Relaxed crystal structures

TiSi (P63/mmc), relaxed in r2SCAN:
{"group": "P6_3/mmc", "cell": {"a": 3.475, "c": 12.696}, "sites": [["Ti", "4f", "1/3", "2/3", 0.1202], ["Si", "2a", 0, 0, 0], ["Si", "2d", "1/3", "2/3", 0.75]]}

Ti2PtN (Cmcm), relaxed in PBEsol:
{"group": "Cmcm", "cell": {"a": 2.882, "b": 16.157, "c": 4.255}, "sites": [["Ti", "4c", 0, 0.1089, 0.25], ["Ti", "4c", 0, 0.2871, 0.25], ["Pt", "4c", 0, 0.4501, 0.25], ["N", "4c", 0, 0.6995, 0.25]]}
